Relaxed point defects in Pb4SrSe5 (I4/m)

Each is one defect in a periodic cell, named by the atoms that it adds and removes. Nearby atoms may have rearranged, and its site needn't be the most stable one. Unless it was free, the lattice is the bulk crystal's, which may come from another functional.

Se in place of one Sr atom (Pb20Se26Sr4, charge -4), loosely relaxed in r2SCAN+rVV10:
50
Lattice="0 9.7527 0 -9.7527 0 0 -4.8763 4.8763 15.3978" pbc="T T T"
Se -2.923 0.794 0.022
Se -8.686 2.981 0.017
Pb -1.99 3.582 0.032
Se -4.858 4.783 0.007
Pb -3.633 7.756 0.028
Se -9.296 8.773 0.614
Pb -7.301 8.986 2.542
Pb -0.867 7.325 2.616
Pb -8.837 3.068 2.942
Pb -2.954 1.085 3.032
Sr -4.908 5.001 3.023
Se -5.979 2.086 3.07
Se -2.024 3.982 3.062
Se -7.82 5.987 3.142
Se -3.882 7.897 3.063
Se -9.936 10.149 3.554
Pb -1.969 3.98 6.045
Pb -3.904 7.883 6.037
Pb -5.929 1.94 6.058
Se -4.897 4.925 6.127
Pb -7.816 5.94 6.1
Se -8.757 3.033 6.188
Se -10.785 6.883 6.196
Se -6.859 8.821 6.189
Se -2.992 10.781 6.204
Sr -9.778 9.818 6.392
Pb -8.748 2.993 9.245
Se -11.701 3.9 9.165
Sr -4.874 4.887 9.214
Pb -10.764 6.794 9.217
Se -3.867 7.815 9.237
Pb -6.828 8.766 9.221
Se -5.89 11.701 9.163
Se -7.804 5.852 9.264
Pb -2.947 10.72 9.267
Se -9.76 9.75 9.375
Se -4.856 4.812 12.269
Se -10.741 6.804 12.316
Se -6.828 8.629 12.278
Se -12.648 10.702 12.293
Pb -5.833 11.65 12.328
Se -8.691 12.603 12.254
Pb -11.742 13.647 12.34
Sr -9.724 9.714 12.416
Pb -7.705 5.748 12.451
Pb -13.657 7.719 12.513
Se -5.971 11.006 15.113
Se -11.076 13.596 15.131
Pb -10.67 6.814 15.383
Pb -12.828 11.057 15.394

Se in place of one Sr atom (Pb20Se26Sr4, charge +1, atomic moments summing to 0.7 μB), relaxed in r2SCAN+rVV10:
50
Lattice="0 9.7527 0 -9.7527 0 0 -4.8763 4.8763 15.3978" pbc="T T T"
Pb -6.006 1.985 0.036
Pb -1.934 3.925 0.035
Se -4.824 4.854 0
Pb -7.844 5.943 0.028
Se -1.041 6.619 0.008
Pb -3.955 7.735 0.037
Se -6.763 8.832 0
Se -9.769 9.771 2.925
Pb -6.893 8.814 3.037
Se -5.885 1.945 3.08
Pb -8.779 2.921 3.073
Se -1.941 3.903 3.083
Sr -4.874 4.879 3.092
Se -7.81 5.862 3.087
Pb -0.99 6.843 3.066
Se -3.876 7.818 3.079
Pb -2.868 10.715 3.172
Pb -7.795 5.86 6.113
Pb -3.91 7.825 6.148
Sr -9.75 9.756 6.096
Se -2.928 10.736 6.144
Se -8.747 2.942 6.155
Pb -1.973 3.938 6.164
Se -4.886 4.885 6.18
Se -10.768 6.826 6.155
Se -6.825 8.786 6.154
Pb -5.888 11.69 6.152
Pb -8.786 2.942 9.215
Sr -4.883 4.88 9.214
Pb -10.778 6.825 9.208
Pb -6.859 8.811 9.205
Se -9.767 9.757 9.209
Pb -12.659 10.738 9.241
Se -11.728 3.91 9.275
Se -7.797 5.856 9.265
Se -3.878 7.805 9.267
Se -5.898 11.717 9.268
Pb -7.902 5.89 12.207
Se -10.778 6.824 12.332
Pb -13.644 7.909 12.339
Se -6.82 8.784 12.326
Sr -9.755 9.767 12.307
Se -12.698 10.739 12.324
Se -8.764 12.713 12.321
Pb -5.906 11.625 12.352
Pb -11.652 13.651 12.394
Se -4.935 4.9 12.682
Se -5.253 5.016 15.117
Se -7.515 5.66 15.357
Se -13.515 7.931 15.393

Se in place of one Sr atom (Pb20Se26Sr4, charge -1, atomic moments summing to 0.7 μB), loosely relaxed in r2SCAN+rVV10:
50
Lattice="0 9.7527 0 -9.7527 0 0 -4.8763 4.8763 15.3978" pbc="T T T"
Pb -6.214 1.907 -0.001
Pb -1.907 4.208 0.005
Se -0.848 6.993 0.005
Se -6.598 8.62 0.001
Se -3.615 0.527 0.104
Pb -2.85 10.65 3.049
Se -5.936 1.91 3.087
Pb -8.83 2.871 3.058
Se -1.968 3.912 3.066
Sr -4.901 4.818 3.093
Se -7.808 5.819 3.109
Pb -10.695 6.871 3.073
Se -3.859 7.739 3.093
Pb -6.898 8.754 3.061
Se -9.726 9.719 3.109
Se -8.728 2.927 6.147
Pb -1.942 3.906 6.13
Se -4.86 4.849 6.149
Pb -3.865 7.802 6.129
Se -6.792 8.75 6.149
Se -2.917 10.704 6.118
Pb -5.856 11.65 6.132
Pb -7.761 5.829 6.181
Se -10.735 6.795 6.183
Sr -9.728 9.733 6.16
Se -11.632 3.878 9.221
Sr -4.819 4.863 9.213
Se -3.815 7.807 9.226
Se -9.711 9.736 9.234
Pb -12.613 10.711 9.24
Se -5.838 11.676 9.231
Pb -8.705 2.95 9.277
Se -7.749 5.842 9.306
Pb -10.686 6.779 9.284
Pb -6.808 8.78 9.257
Se -4.724 4.841 12.242
Se -10.742 6.81 12.346
Pb -13.592 7.784 12.294
Se -6.766 8.827 12.279
Sr -9.71 9.709 12.293
Se -12.611 10.725 12.283
Pb -5.754 11.768 12.326
Se -8.653 12.636 12.316
Pb -11.648 13.651 12.342
Pb -7.477 5.877 12.495
Se -6.254 6.277 15.309
Se -13.731 8.093 15.357
Se -9.864 9.533 15.392
Pb -12.684 10.811 15.394
Pb -8.774 12.383 15.366

Se in place of one Sr atom (Pb20Se26Sr4, charge -3, atomic moments summing to 0.6 μB), loosely relaxed in r2SCAN+rVV10:
50
Lattice="0 9.7527 0 -9.7527 0 0 -4.8763 4.8763 15.3978" pbc="T T T"
Se -2.948 0.833 0.025
Se -8.723 3.02 0
Pb -7.926 5.965 0.015
Se -8.941 8.834 0.615
Pb -10.612 7.186 2.717
Pb -7.199 8.924 2.823
Pb -2.965 1.059 3.017
Pb -8.845 3.004 2.97
Se -1.988 3.991 3.042
Sr -4.887 4.964 3.026
Se -3.834 7.86 3.042
Se -5.969 2.043 3.063
Se -7.806 5.91 3.156
Se -9.951 10.056 3.472
Pb -5.918 1.946 6.084
Pb -1.973 3.978 6.052
Se -4.897 4.923 6.124
Pb -7.808 5.909 6.128
Se -10.787 6.874 6.133
Pb -3.899 7.881 6.058
Se -8.762 3.017 6.159
Se -6.869 8.82 6.18
Se -2.998 10.778 6.196
Sr -9.796 9.819 6.351
Se -11.707 3.915 9.144
Pb -8.762 2.996 9.234
Sr -4.886 4.896 9.222
Pb -10.762 6.808 9.21
Se -3.87 7.826 9.218
Pb -6.845 8.784 9.226
Se -5.899 11.706 9.197
Se -7.815 5.862 9.271
Se -9.769 9.763 9.344
Pb -2.953 10.723 9.254
Se -8.71 12.644 12.246
Pb -11.753 3.911 12.289
Se -4.865 4.835 12.292
Se -10.749 6.82 12.289
Se -6.829 8.698 12.28
Se -12.678 10.714 12.306
Pb -5.836 11.699 12.34
Pb -7.705 5.783 12.421
Sr -9.746 9.739 12.384
Pb -13.659 7.735 12.461
Se -11.233 13.621 15.118
Se -6.004 11.202 15.221
Pb -10.678 6.784 15.368
Pb -6.872 8.558 15.381
Se -9.759 9.678 15.395
Pb -8.592 12.63 15.387

Se in place of one Pb atom (Pb19Se26Sr5, charge +2), loosely relaxed in r2SCAN+rVV10:
50
Lattice="0 9.7527 0 -9.7527 0 0 -4.8763 4.8763 15.3978" pbc="T T T"
Se -6.001 1.9 0.003
Pb -2.087 3.896 0.001
Se -5.893 1.935 2.75
Se -1.933 3.908 3.045
Se -7.809 5.873 3.046
Sr -4.869 4.884 3.088
Pb -0.984 6.798 3.108
Se -3.854 7.815 3.056
Pb -6.863 8.789 3.139
Se -9.757 9.772 3.055
Pb -2.912 10.715 3.101
Pb -8.779 2.952 3.172
Se -8.715 2.941 6.142
Pb -3.889 7.825 6.144
Se -6.803 8.788 6.137
Pb -1.984 3.897 6.162
Se -4.864 4.869 6.151
Pb -7.754 5.841 6.164
Se -10.749 6.812 6.232
Sr -9.746 9.757 6.153
Se -2.931 10.729 6.173
Pb -5.857 11.676 6.219
Pb -8.774 2.948 9.244
Se -11.69 3.916 9.225
Sr -4.877 4.886 9.231
Se -7.816 5.86 9.231
Pb -10.737 6.801 9.182
Se -3.847 7.821 9.229
Pb -6.869 8.773 9.236
Se -9.747 9.751 9.233
Pb -12.638 10.717 9.222
Se -5.878 11.695 9.155
Pb -3.879 7.83 12.204
Pb -11.72 3.92 12.257
Se -4.873 4.887 12.327
Pb -7.768 5.836 12.278
Se -6.799 8.781 12.318
Sr -9.74 9.749 12.296
Pb -5.854 11.667 12.289
Se -8.729 12.681 12.316
Se -12.68 10.739 12.36
Se -10.765 6.807 12.606
Se -7.963 5.827 15.394
Se -13.245 7.739 15.385
Se -9.772 9.47 15.392
Pb -12.628 10.664 15.386
Se -5.864 11.638 15.395
Pb -8.755 12.793 15.39
Se -11.62 14.041 15.383
Sr -4.933 14.619 15.388

Sr in place of one Se atom (Pb20Se24Sr6, charge +2), loosely relaxed in r2SCAN+rVV10:
50
Lattice="0 9.7527 0 -9.7527 0 0 -4.8763 4.8763 15.3978" pbc="T T T"
Sr -9.723 9.653 0.012
Pb -6.367 2.127 0.126
Se -5.026 4.861 0.065
Se -6.699 8.87 0.052
Pb -2.52 3.825 0.309
Pb -7.599 6.272 0.42
Pb -8.698 2.928 2.843
Se -5.9 1.982 3.022
Se -1.978 3.9 3.118
Pb -0.996 6.818 3.142
Se -3.866 7.817 3.052
Se -9.732 9.767 3.064
Pb -2.861 10.702 3.115
Sr -4.902 4.901 3.18
Se -7.809 5.909 3.183
Pb -6.813 8.874 3.224
Pb -3.845 7.804 6.045
Se -2.916 10.717 6.148
Se -8.744 2.941 6.173
Pb -11.702 3.864 6.203
Se -4.861 4.859 6.185
Se -10.74 6.798 6.15
Se -6.794 8.776 6.193
Sr -9.728 9.754 6.155
Pb -5.875 11.675 6.162
Pb -7.746 5.812 6.259
Se -3.798 7.695 9.091
Sr -4.846 4.765 9.21
Pb -10.597 6.735 9.175
Se -9.71 9.685 9.243
Pb -12.611 10.691 9.219
Se -5.853 11.615 9.194
Pb -8.752 12.631 9.177
Se -11.661 3.817 9.267
Se -7.746 5.794 9.266
Pb -6.839 8.732 9.254
Pb -13.351 7.471 11.784
Pb -5.919 11.687 12.169
Se -4.816 4.822 12.314
Pb -7.729 5.824 12.326
Se -10.699 6.721 12.298
Sr -9.748 9.71 12.319
Se -12.685 10.63 12.322
Pb -11.655 13.534 12.301
Se -6.821 8.752 12.363
Se -8.728 12.664 12.361
Sr -14.286 9.026 14.344
Se -7.704 5.857 15.392
Se -5.812 11.637 15.392
Pb -8.697 12.851 15.389

Sr in place of one Se atom (Pb20Se24Sr6, charge +4), loosely relaxed in r2SCAN+rVV10:
50
Lattice="0 9.7527 0 -9.7527 0 0 -4.8763 4.8763 15.3978" pbc="T T T"
Se -2.995 0.976 0.014
Se -1.035 6.711 0.037
Se -6.82 8.835 0.041
Sr -0.091 9.554 0.005
Pb -5.706 1.864 0.057
Se -4.967 4.887 0.061
Pb -2.439 3.909 0.413
Pb -7.563 6.259 0.416
Se -5.888 1.987 3.048
Se -3.891 7.832 3.02
Se -9.76 9.809 3.042
Pb -8.774 2.928 3.24
Se -2.016 3.926 3.169
Sr -4.937 4.919 3.203
Se -7.832 5.954 3.16
Pb -1.019 6.842 3.199
Pb -2.904 10.701 3.222
Pb -6.836 8.901 3.254
Pb -3.85 7.798 6.037
Se -8.725 2.926 6.052
Se -4.867 4.856 6.194
Se -10.738 6.778 6.159
Se -6.779 8.765 6.171
Sr -9.73 9.719 6.151
Se -2.914 10.701 6.163
Pb -5.81 11.671 6.16
Pb -2.002 3.893 6.255
Pb -7.722 5.882 6.258
Pb -10.585 6.745 9.149
Se -3.791 7.688 9.086
Sr -4.846 4.764 9.212
Se -7.751 5.777 9.249
Pb -6.838 8.745 9.234
Se -9.707 9.689 9.231
Pb -12.596 10.691 9.219
Se -5.864 11.619 9.199
Pb -8.763 12.627 9.25
Se -11.655 3.821 9.258
Pb -13.369 7.496 11.744
Pb -5.939 11.733 12.088
Pb -7.727 5.838 12.216
Se -4.83 4.85 12.336
Se -10.69 6.722 12.304
Se -6.824 8.733 12.301
Sr -9.733 9.707 12.292
Se -12.651 10.663 12.287
Se -8.728 12.659 12.29
Pb -11.678 13.546 12.259
Sr -4.582 9.179 14.182
Pb -8.735 12.727 15.388

Sr in place of one Se atom (Pb20Se24Sr6, charge -2), loosely relaxed in r2SCAN+rVV10:
50
Lattice="0 9.7527 0 -9.7527 0 0 -4.8763 4.8763 15.3978" pbc="T T T"
Pb -7.683 5.733 0.01
Se -0.887 6.756 0.004
Pb -2.703 0.96 3.005
Pb -8.562 2.936 2.958
Pb -6.644 8.791 3.019
Se -5.634 1.95 3.139
Se -1.79 3.885 3.102
Sr -4.705 4.89 3.062
Se -7.599 5.896 3.128
Pb -10.552 6.792 3.059
Se -3.657 7.802 3.053
Se -9.537 9.692 3.088
Pb -11.511 3.899 6.144
Se -10.545 6.824 6.131
Se -6.61 8.788 6.14
Sr -9.535 9.764 6.141
Se -2.711 10.743 6.13
Pb -5.661 11.683 6.133
Se -8.518 2.946 6.232
Se -4.658 4.889 6.157
Pb -7.582 5.836 6.154
Pb -3.675 7.838 6.154
Se -3.648 7.828 9.138
Pb -8.549 2.963 9.225
Se -11.496 3.914 9.247
Sr -4.668 4.897 9.239
Se -7.595 5.865 9.246
Pb -6.642 8.783 9.243
Se -9.538 9.764 9.224
Pb -12.462 10.717 9.248
Pb -10.545 6.807 9.253
Se -5.671 11.707 9.257
Se -10.503 6.829 12.246
Se -4.66 4.829 12.295
Se -6.645 8.773 12.281
Sr -9.57 9.771 12.319
Se -12.47 10.775 12.251
Pb -5.66 11.676 12.333
Se -8.529 12.688 12.314
Pb -11.517 3.916 12.366
Pb -7.589 5.828 12.388
Pb -13.451 7.815 12.413
Se -7.528 5.799 15.389
Pb -10.665 6.864 15.394
Pb -13.482 7.767 15.386
Sr -6.737 8.756 15.391
Se -9.557 9.856 15.39
Pb -8.623 12.706 15.394
Se -11.44 13.757 15.389
Sr -14.412 14.469 15.389

Sr in place of one Se atom (Pb20Se24Sr6, charge -4), loosely relaxed in r2SCAN+rVV10:
50
Lattice="0 9.7527 0 -9.7527 0 0 -4.8763 4.8763 15.3978" pbc="T T T"
Pb -2.218 3.504 0.031
Se -1.096 6.672 0.06
Pb -7.576 7.295 0.083
Pb -8.828 2.645 2.95
Sr -4.992 4.808 3.03
Se -4.006 7.724 3.013
Pb -6.925 8.608 2.968
Se -9.845 9.53 3.039
Pb -2.991 10.639 2.987
Se -5.919 1.869 3.134
Se -8.018 5.531 3.114
Pb -1.078 6.662 3.053
Se -2.082 3.789 3.171
Se -2.967 10.599 6.029
Pb -2.01 3.754 6.149
Pb -7.882 5.671 6.141
Pb -3.953 7.703 6.122
Se -6.915 8.571 6.11
Sr -9.799 9.629 6.125
Pb -5.933 11.534 6.082
Se -4.948 4.727 6.153
Se -10.81 6.703 6.241
Se -8.808 2.785 6.28
Se -3.979 7.794 9.009
Se -7.846 5.801 9.24
Se -9.806 9.698 9.241
Pb -8.8 12.64 9.207
Se -11.745 3.84 9.29
Sr -4.893 4.848 9.263
Pb -6.857 8.73 9.258
Pb -2.976 10.612 9.29
Se -5.918 11.672 9.304
Pb -10.828 6.762 9.368
Se -12.702 10.461 12.224
Se -4.768 4.677 12.329
Pb -7.633 5.792 12.315
Se -6.736 8.682 12.285
Se -8.671 12.659 12.34
Se -10.435 6.864 12.399
Pb -13.354 7.472 12.429
Sr -9.667 9.786 12.352
Pb -5.79 11.559 12.392
Pb -11.625 13.605 12.4
Se -11.193 14.514 15.242
Se -7.455 5.565 15.287
Sr -14.304 5.251 15.385
Pb -10.271 7.416 15.367
Sr -13.586 9.351 15.351
Se -10.346 10.313 15.392
Pb -8.643 12.724 15.365

Sr in place of one Se atom (Pb20Se24Sr6, charge +3, atomic moments summing to 0.3 μB), loosely relaxed in r2SCAN+rVV10:
50
Lattice="0 9.7527 0 -9.7527 0 0 -4.8763 4.8763 15.3978" pbc="T T T"
Se -2.982 0.992 0.002
Se -0.955 6.755 0.011
Se -6.757 8.851 0.041
Sr -0.042 9.659 0.005
Pb -6.147 2.053 0.075
Se -4.993 4.878 0.056
Pb -2.495 3.844 0.339
Pb -7.591 6.297 0.398
Se -5.881 1.975 3.049
Se -3.872 7.816 3.037
Pb -8.736 2.91 3.139
Se -1.986 3.902 3.136
Se -9.743 9.776 3.063
Sr -4.91 4.901 3.18
Se -7.812 5.931 3.168
Pb -0.999 6.819 3.153
Pb -6.818 8.883 3.243
Pb -2.895 10.698 3.151
Pb -3.842 7.805 6.045
Se -8.731 2.929 6.06
Pb -1.977 3.878 6.22
Se -4.859 4.856 6.187
Se -10.737 6.787 6.155
Se -6.784 8.764 6.186
Sr -9.728 9.737 6.157
Se -2.916 10.705 6.156
Pb -5.837 11.674 6.167
Pb -7.736 5.852 6.254
Se -3.795 7.693 9.09
Sr -4.846 4.768 9.21
Pb -10.596 6.741 9.158
Se -9.705 9.689 9.239
Pb -12.603 10.686 9.219
Se -5.861 11.618 9.202
Pb -8.757 12.637 9.222
Se -11.657 3.818 9.255
Se -7.752 5.785 9.259
Pb -6.831 8.738 9.255
Pb -13.353 7.472 11.765
Pb -5.909 11.704 12.143
Se -4.819 4.827 12.316
Pb -7.728 5.832 12.283
Se -10.678 6.715 12.305
Se -6.805 8.739 12.344
Sr -9.729 9.701 12.307
Se -12.66 10.639 12.312
Se -8.724 12.655 12.3
Pb -11.668 13.539 12.275
Sr -4.533 9.079 14.292
Pb -8.727 12.801 15.39

Sr in place of one Se atom (Pb20Se24Sr6, charge +1, atomic moments summing to 0.4 μB), loosely relaxed in r2SCAN+rVV10:
50
Lattice="0 9.7527 0 -9.7527 0 0 -4.8763 4.8763 15.3978" pbc="T T T"
Se -2.851 0.97 0.001
Se -0.954 6.825 0.036
Pb -3.842 7.915 0.008
Se -6.719 8.91 0.034
Se -4.983 4.908 0.058
Pb -2.46 3.777 0.374
Pb -7.582 6.246 0.489
Pb -8.755 3.042 2.73
Se -5.933 1.993 3.011
Pb -1.013 6.844 3.113
Se -3.869 7.817 3.056
Se -9.744 9.778 3.056
Pb -2.884 10.694 3.101
Se -2.002 3.895 3.17
Sr -4.906 4.895 3.169
Se -7.809 5.905 3.23
Pb -6.819 8.922 3.196
Pb -3.863 7.791 6.103
Sr -9.735 9.753 6.143
Se -2.922 10.717 6.139
Pb -5.896 11.67 6.105
Se -8.746 2.933 6.19
Pb -11.701 3.85 6.222
Se -4.869 4.855 6.183
Se -10.744 6.8 6.157
Se -6.806 8.764 6.188
Pb -7.763 5.809 6.279
Se -3.794 7.706 9.127
Sr -4.833 4.776 9.205
Pb -10.614 6.739 9.168
Se -9.703 9.681 9.237
Pb -12.615 10.665 9.224
Se -5.851 11.622 9.205
Pb -8.748 12.628 9.165
Se -11.658 3.814 9.273
Se -7.739 5.789 9.276
Pb -6.811 8.727 9.252
Pb -13.288 7.337 11.943
Pb -5.927 11.683 12.146
Se -4.809 4.745 12.294
Pb -7.701 5.803 12.343
Se -10.602 6.697 12.275
Se -6.824 8.715 12.347
Sr -9.728 9.7 12.321
Se -12.647 10.639 12.29
Pb -11.635 13.498 12.32
Se -8.71 12.644 12.358
Sr -4.558 9.146 14.296
Pb -11.324 7.048 15.38
Sr -14.587 14.6 15.389

Sr in place of one Se atom (Pb20Se24Sr6, charge -1, atomic moments summing to 0.5 μB), loosely relaxed in r2SCAN+rVV10:
50
Lattice="0 9.7527 0 -9.7527 0 0 -4.8763 4.8763 15.3978" pbc="T T T"
Pb -5.682 1.859 0.015
Pb -7.718 5.888 0.031
Se -0.854 6.787 0.003
Pb -8.564 2.938 3.035
Se -3.664 7.805 3.049
Pb -2.69 10.705 3.046
Se -5.657 1.937 3.122
Se -1.789 3.885 3.085
Sr -4.713 4.887 3.066
Se -7.62 5.878 3.11
Pb -10.565 6.787 3.089
Pb -6.64 8.79 3.081
Se -9.537 9.715 3.073
Pb -11.518 3.901 6.143
Se -10.547 6.825 6.139
Se -6.613 8.784 6.144
Sr -9.539 9.766 6.142
Se -2.717 10.742 6.135
Pb -5.658 11.684 6.147
Se -8.519 2.947 6.234
Se -4.662 4.884 6.152
Pb -7.585 5.838 6.166
Pb -3.678 7.831 6.151
Se -3.652 7.831 9.128
Pb -8.556 2.958 9.227
Se -11.499 3.911 9.24
Sr -4.67 4.898 9.23
Se -7.601 5.865 9.241
Pb -6.649 8.786 9.24
Se -9.542 9.762 9.223
Pb -12.461 10.718 9.249
Pb -10.546 6.811 9.253
Se -5.674 11.705 9.25
Pb -11.509 3.92 12.311
Se -4.667 4.844 12.298
Pb -7.591 5.823 12.345
Se -10.529 6.821 12.272
Pb -13.485 7.795 12.326
Se -6.652 8.774 12.287
Sr -9.589 9.767 12.309
Se -12.495 10.759 12.278
Pb -5.665 11.672 12.3
Se -8.536 12.687 12.32
Se -7.482 5.82 15.387
Pb -13.384 7.824 15.377
Sr -6.741 8.804 15.388
Se -9.599 9.828 15.387
Pb -8.598 12.676 15.395
Se -11.443 13.683 15.392
Sr -14.387 14.485 15.381

Sr in place of one Se atom (Pb20Se24Sr6, charge -3, atomic moments summing to 0.4 μB), loosely relaxed in r2SCAN+rVV10:
50
Lattice="0 9.7527 0 -9.7527 0 0 -4.8763 4.8763 15.3978" pbc="T T T"
Se -2.736 0.927 0.043
Pb -2.587 3.761 0.038
Pb -3.936 7.953 0.023
Se -5.56 5.409 0.052
Pb -7.535 7.207 0.874
Pb -8.634 2.718 2.753
Se -1.978 3.777 3.04
Sr -4.916 4.796 3.014
Pb -1.009 6.678 2.998
Se -3.805 7.706 3.025
Pb -2.801 10.632 3.036
Se -5.834 1.837 3.091
Se -9.719 9.563 3.063
Se -7.876 5.494 3.339
Pb -6.677 8.742 3.356
Pb -1.931 3.766 6.049
Se -10.742 6.708 5.987
Se -4.843 4.741 6.126
Se -2.864 10.608 6.141
Pb -5.853 11.548 6.122
Se -8.685 2.772 6.232
Pb -7.801 5.655 6.223
Pb -3.869 7.717 6.16
Sr -9.698 9.624 6.169
Se -6.82 8.611 6.54
Se -11.647 3.817 9.064
Pb -10.663 6.713 9.144
Se -3.753 7.717 9.06
Sr -4.797 4.811 9.208
Se -5.833 11.635 9.241
Pb -8.726 12.596 9.19
Se -9.693 9.682 9.309
Pb -12.633 10.595 9.255
Se -7.709 5.757 9.367
Pb -6.765 8.682 9.389
Se -10.612 6.693 11.999
Pb -11.674 13.493 12.17
Se -4.838 4.715 12.283
Se -12.685 10.583 12.269
Pb -5.907 11.643 12.297
Se -8.731 12.596 12.308
Pb -7.718 5.753 12.374
Pb -13.368 7.467 12.364
Sr -9.764 9.638 12.458
Se -6.754 8.686 12.583
Se -11.467 14.323 14.848
Sr -13.918 9.595 14.902
Sr -14.496 4.963 15.339
Se -6.098 11.851 15.324
Pb -11.467 7.337 15.357

Pb in place of one Se atom (Pb21Se24Sr5, charge -2), loosely relaxed in r2SCAN+rVV10:
50
Lattice="0 9.7527 0 -9.7527 0 0 -4.8763 4.8763 15.3978" pbc="T T T"
Pb -5.953 1.949 0.015
Se -1.12 6.763 0.001
Pb -2.886 0.971 3.01
Pb -8.748 2.942 2.971
Pb -0.991 6.781 3.045
Pb -6.839 8.782 3.021
Se -5.845 1.962 3.134
Se -1.966 3.898 3.121
Sr -4.877 4.89 3.054
Se -7.786 5.901 3.123
Se -3.858 7.814 3.055
Se -9.746 9.702 3.086
Pb -1.954 3.903 6.144
Pb -7.777 5.843 6.145
Se -10.749 6.82 6.134
Pb -3.875 7.83 6.145
Se -6.816 8.788 6.141
Sr -9.742 9.759 6.144
Se -2.914 10.741 6.118
Pb -5.863 11.68 6.142
Se -8.727 2.947 6.234
Se -4.863 4.885 6.155
Se -3.854 7.828 9.135
Pb -8.755 2.963 9.232
Se -11.696 3.92 9.249
Sr -4.869 4.892 9.238
Se -7.795 5.869 9.243
Pb -6.837 8.78 9.244
Se -9.739 9.764 9.227
Pb -12.654 10.721 9.247
Pb -10.744 6.805 9.256
Se -5.877 11.705 9.256
Se -12.662 10.775 12.239
Se -4.873 4.83 12.3
Se -10.718 6.832 12.262
Se -6.836 8.766 12.267
Sr -9.753 9.762 12.33
Pb -5.862 11.669 12.347
Se -8.733 12.687 12.316
Pb -7.781 5.84 12.381
Pb -13.637 7.812 12.397
Pb -11.714 13.67 12.372
Se -7.76 5.83 15.381
Pb -13.664 7.805 15.383
Pb -6.85 8.718 15.39
Se -9.759 9.849 15.394
Pb -12.669 10.607 15.39
Pb -8.789 12.663 15.391
Se -11.655 13.777 15.391
Sr -4.873 14.477 15.391

Pb in place of one Se atom (Pb21Se24Sr5, charge -1, atomic moments summing to 0.5 μB), relaxed in r2SCAN+rVV10:
50
Lattice="0 9.7527 0 -9.7527 0 0 -4.8763 4.8763 15.3978" pbc="T T T"
Pb -5.902 1.925 0.012
Se -4.941 4.943 0
Pb -7.725 5.904 0.046
Se -1.092 6.775 0.001
Pb -2.877 0.968 3.046
Pb -8.742 2.968 3.048
Se -3.86 7.817 3.049
Se -5.858 1.946 3.113
Se -1.962 3.905 3.113
Sr -4.874 4.881 3.069
Se -7.793 5.884 3.097
Pb -1 6.786 3.064
Pb -6.834 8.807 3.084
Se -9.733 9.739 3.064
Pb -1.953 3.907 6.144
Se -10.746 6.825 6.138
Pb -3.871 7.826 6.143
Se -6.814 8.782 6.144
Sr -9.741 9.765 6.138
Se -2.917 10.742 6.129
Se -8.725 2.95 6.233
Se -4.865 4.882 6.154
Pb -7.775 5.848 6.171
Pb -5.858 11.681 6.158
Se -3.855 7.83 9.126
Pb -8.755 2.952 9.23
Se -11.696 3.913 9.246
Sr -4.87 4.889 9.229
Se -7.8 5.864 9.236
Pb -10.74 6.807 9.242
Pb -6.841 8.786 9.241
Se -9.743 9.759 9.225
Pb -12.653 10.72 9.253
Se -5.877 11.702 9.252
Pb -11.708 3.903 12.309
Se -4.873 4.838 12.3
Pb -7.787 5.827 12.349
Se -10.737 6.813 12.281
Pb -3.905 7.756 12.306
Se -6.845 8.759 12.27
Sr -9.765 9.75 12.317
Se -12.681 10.742 12.286
Pb -5.858 11.642 12.324
Se -8.736 12.68 12.319
Se -7.755 5.795 15.383
Pb -13.648 7.894 15.366
Pb -6.872 8.725 15.385
Pb -8.76 12.659 15.39
Se -11.69 13.713 15.391
Sr -4.89 14.487 15.379
